Relaxed structures: Pnnm PtGe2(101) on Fm-3m Cu(111)

2 cells of PtGe2(101) on 15 of Cu(111), with [11-1] along [3-41]; the film is strained by +1.5% and +1.4% in the plane and −1.3% along its normal. The learned potential PET-MAD placed the film on the substrate, for up to three pairs of terminations. DFT then relaxed up to 6 Å on each side of the interface, with the rest of the substrate held and the rest of the film rigid, and the same atoms of each slab alone.

The interface (90 Cu, 40 Ge and 20 Pt atoms), relaxed in r2SCAN+rVV10:
150
Lattice="-2.5239 8.7432 0 -8.8338 -2.1858 0 0 0 38.4" pbc="T T F"
Cu -7.571 -1.462 7.694
Cu -8.833 0.724 7.694
Cu -6.309 0.724 7.694
Cu -3.785 0.724 7.694
Cu -1.261 0.724 7.694
Cu -10.095 2.909 7.694
Cu -7.571 2.909 7.694
Cu -5.047 2.909 7.694
Cu -2.523 2.909 7.694
Cu -8.833 5.095 7.694
Cu -6.309 5.095 7.694
Cu -3.785 5.095 7.694
Cu -7.571 7.281 7.694
Cu -5.047 7.281 7.694
Cu -2.523 7.281 7.694
Cu -8.834 -0.734 9.721
Cu -6.31 -0.734 9.721
Cu -3.786 -0.734 9.721
Cu -7.572 1.452 9.721
Cu -5.048 1.452 9.721
Cu -2.524 1.452 9.721
Cu -8.834 3.638 9.721
Cu -6.31 3.638 9.721
Cu -3.786 3.638 9.721
Cu -1.262 3.638 9.721
Cu -10.096 5.823 9.721
Cu -7.572 5.824 9.721
Cu -5.048 5.824 9.721
Cu -2.524 5.824 9.721
Cu -3.786 8.009 9.721
Cu -8.829 -2.184 11.754
Cu -7.567 0.002 11.754
Cu -5.043 0.002 11.754
Cu -2.519 0.002 11.754
Cu -8.829 2.188 11.754
Cu -6.305 2.188 11.754
Cu -3.781 2.188 11.754
Cu -1.257 2.188 11.754
Cu -10.091 4.374 11.754
Cu -7.567 4.374 11.754
Cu -5.043 4.374 11.754
Cu -2.519 4.374 11.754
Cu -8.829 6.559 11.754
Cu -6.305 6.559 11.754
Cu -3.781 6.559 11.754
Cu -7.558 -1.458 13.835
Cu -8.821 0.722 13.824
Cu -6.304 0.716 13.802
Cu -3.761 0.723 13.802
Cu -1.239 0.734 13.803
Cu -10.08 2.902 13.807
Cu -7.563 2.897 13.801
Cu -5.033 2.912 13.79
Cu -2.508 2.914 13.808
Cu -8.82 5.098 13.816
Cu -6.317 5.104 13.787
Cu -3.782 5.116 13.785
Cu -7.568 7.283 13.833
Cu -5.041 7.298 13.797
Cu -2.51 7.286 13.804
Cu -5.026 1.438 15.8
Cu -6.305 3.652 15.804
Cu -3.76 3.684 15.806
Cu -5.075 5.85 15.806
Cu -2.492 5.806 15.833
Cu -3.785 8.024 15.828
Cu -8.812 -0.724 15.903
Cu -6.298 -0.729 15.912
Cu -3.788 -0.725 15.886
Cu -7.554 1.426 15.876
Cu -2.485 1.448 15.861
Cu -8.796 3.63 15.853
Cu -1.255 3.626 15.898
Cu -10.08 5.806 15.87
Cu -7.562 5.828 15.918
Cu -6.238 2.23 17.789
Cu -3.79 2.248 17.75
Cu -5.023 4.434 17.785
Cu -3.777 6.517 17.771
Cu -2.556 0.011 17.945
Cu -8.769 2.142 17.873
Cu -10.076 4.295 17.901
Cu -2.568 8.693 17.858
Cu -5.059 0.021 17.977
Cu -1.254 2.165 18.009
Cu -7.517 4.368 17.989
Cu -2.486 4.359 18.02
Cu -8.868 6.553 17.965
Cu -6.327 6.572 17.994
Cu -7.571 -0.033 18.058
Ge -7.147 2.024 19.938
Ge -3.848 7.613 19.906
Ge -3.365 1.698 19.967
Ge -9.091 5.057 19.981
Pt -5.134 3.558 20.142
Pt -3.797 -0.731 20.244
Pt -9.607 2.605 20.24
Pt -8.222 -1.755 20.255
Ge -6.257 -0.276 20.439
Ge -3.239 5.213 20.371
Ge -6.678 5.533 20.429
Ge -1.029 2.326 20.562
Ge -2.55 -0.53 22.412
Ge -4.657 2.439 22.369
Ge -8.261 2.762 22.383
Ge -10.321 5.732 22.412
Pt -6.32 4.352 22.75
Pt -5.072 -0.034 22.763
Pt -0.627 1.105 22.791
Pt -1.946 5.444 22.768
Ge -7.977 6.246 23.142
Ge -7.536 0.488 23.166
Ge -2.336 2.984 23.155
Ge -4.401 5.923 23.161
Ge -3.73 0.162 24.908
Ge -5.844 3.117 24.93
Ge -9.409 3.44 24.908
Ge -2.689 8.582 24.93
Pt -6.248 0.661 25.333
Pt -1.83 1.753 25.331
Pt -7.509 5.031 25.331
Pt -3.093 6.126 25.333
Ge -3.496 3.667 25.73
Ge -9.175 6.945 25.73
Ge -8.764 1.16 25.754
Ge -5.609 6.625 25.754
Ge -1.383 0.531 27.568
Ge -4.966 0.882 27.56
Ge -7.062 3.81 27.568
Ge -10.645 4.161 27.56
Pt -7.417 1.347 27.908
Pt -3.011 2.422 27.907
Pt -8.69 5.7 27.907
Pt -4.262 6.811 27.908
Ge -7.849 -1.11 28.226
Ge -9.939 1.842 28.234
Ge -4.694 4.354 28.226
Ge -6.784 7.306 28.234
Ge -2.726 1.261 30.301
Ge -6.271 1.674 30.3
Ge -8.405 4.54 30.301
Ge -3.116 7.139 30.3
Pt -8.774 2.047 30.389
Pt -4.3 3.242 30.385
Pt -9.979 6.521 30.385
Pt -5.619 7.512 30.389
Ge -5.49 -0.743 30.72
Ge -9.073 -0.394 30.716
Ge -2.335 4.722 30.72
Ge -5.918 5.071 30.716

The strained slab of Pnnm PtGe2(101) alone (40 Ge and 20 Pt atoms), relaxed in r2SCAN+rVV10:
60
Lattice="-2.5239 8.7432 0 -8.8338 -2.1858 0 0 0 24" pbc="T T F"
Ge -3.484 1.735 6.591
Ge -7.053 2.108 6.59
Ge -9.162 5.014 6.591
Ge -3.897 7.572 6.59
Pt -8.239 -1.888 6.927
Pt -3.769 -0.705 6.927
Pt -9.448 2.574 6.927
Pt -5.084 3.576 6.927
Ge -6.251 -0.327 7.023
Ge -0.974 2.256 7.019
Ge -3.097 5.137 7.023
Ge -6.653 5.535 7.019
Ge -2.612 -0.503 9.097
Ge -4.69 2.471 9.103
Ge -8.291 2.775 9.097
Ge -10.369 5.75 9.103
Pt -5.132 0.001 9.425
Pt -0.698 1.121 9.425
Pt -6.377 4.399 9.425
Pt -1.978 5.466 9.425
Ge -7.576 0.479 9.79
Ge -2.336 2.997 9.776
Ge -4.421 5.943 9.79
Ge -8.014 6.276 9.776
Ge -3.771 0.187 11.576
Ge -5.885 3.143 11.598
Ge -9.45 3.466 11.576
Ge -2.73 8.607 11.598
Pt -6.289 0.687 12.001
Pt -1.871 1.778 12
Pt -7.55 5.057 12
Pt -3.134 6.152 12.001
Ge -8.805 1.186 12.422
Ge -3.537 3.692 12.399
Ge -5.65 6.65 12.422
Ge -9.216 6.971 12.399
Ge -1.424 0.557 14.236
Ge -5.007 0.908 14.228
Ge -7.103 3.835 14.236
Ge -1.852 6.372 14.228
Pt -7.458 1.373 14.576
Pt -3.052 2.447 14.575
Pt -8.731 5.726 14.575
Pt -4.303 6.837 14.576
Ge -7.89 -1.085 14.894
Ge -9.98 1.867 14.903
Ge -4.736 4.38 14.894
Ge -6.825 7.332 14.903
Ge -2.767 1.287 16.969
Ge -6.312 1.7 16.969
Ge -8.446 4.565 16.969
Ge -3.157 7.164 16.969
Pt -8.815 2.073 17.057
Pt -4.341 3.268 17.053
Pt -10.02 6.546 17.053
Pt -5.66 7.537 17.057
Ge -5.531 -0.717 17.388
Ge -9.114 -0.368 17.384
Ge -2.376 4.747 17.388
Ge -5.959 5.096 17.384
